Relaxed point defects in Nb3Hf2Zr3N8 (Im-3m)

Each is one defect in a periodic cell, named by the atoms that it adds and removes. Nearby atoms may have rearranged, and its site needn't be the most stable one. Unless it was free, the lattice is the bulk crystal's, which may come from another functional.

One N vacancy (Hf8N31Nb12Zr12), relaxed in r2SCAN:
63
Lattice="0 0 -9.0106 0 9.0106 0 9.0106 0 0" pbc="T T T"
Nb 0 0 -6.895
N 2.246 0 -6.764
Zr 4.505 0 -6.756
N 6.764 0 -6.764
N 0 2.246 -6.764
N 4.505 2.249 -6.762
Hf 2.258 2.258 -6.753
Hf 6.753 2.258 -6.753
Zr 0 4.505 -6.756
N 2.249 4.505 -6.762
N 6.762 4.505 -6.762
N 0 6.764 -6.764
Hf 2.258 6.753 -6.753
N 4.505 6.762 -6.762
Hf 6.753 6.753 -6.753
Nb 4.505 4.505 -6.733
N 0 0 -4.505
Zr 2.254 0 -4.505
N 4.505 0 -4.505
Zr 6.756 0 -4.505
N 2.249 2.249 -4.505
N 6.762 2.249 -4.505
Zr 0 2.254 -4.505
Nb 4.505 2.277 -4.505
N 0 4.505 -4.505
Nb 2.277 4.505 -4.505
N 4.505 4.505 -4.505
Nb 6.733 4.505 -4.505
Nb 4.505 6.733 -4.505
Zr 0 6.756 -4.505
N 2.249 6.762 -4.505
N 6.762 6.762 -4.505
Zr 4.505 0 -2.254
Hf 2.258 2.258 -2.258
Hf 6.753 2.258 -2.258
Zr 0 4.505 -2.254
Nb 4.505 4.505 -2.277
Hf 2.258 6.753 -2.258
Hf 6.753 6.753 -2.258
N 2.246 0 -2.246
N 6.764 0 -2.246
N 0 2.246 -2.246
N 4.505 2.249 -2.249
N 2.249 4.505 -2.249
N 6.762 4.505 -2.249
N 0 6.764 -2.246
N 4.505 6.762 -2.249
Nb 0 0 -2.116
Nb 2.116 0 0
N 4.505 0 0
Nb 6.895 0 0
Nb 0 2.116 0
N 2.246 2.246 0
N 6.764 2.246 0
Zr 4.505 2.254 0
N 0 4.505 0
Zr 2.254 4.505 0
N 4.505 4.505 0
Zr 6.756 4.505 0
N 2.246 6.764 0
Zr 4.505 6.756 0
N 6.764 6.764 0
Nb 0 6.895 0
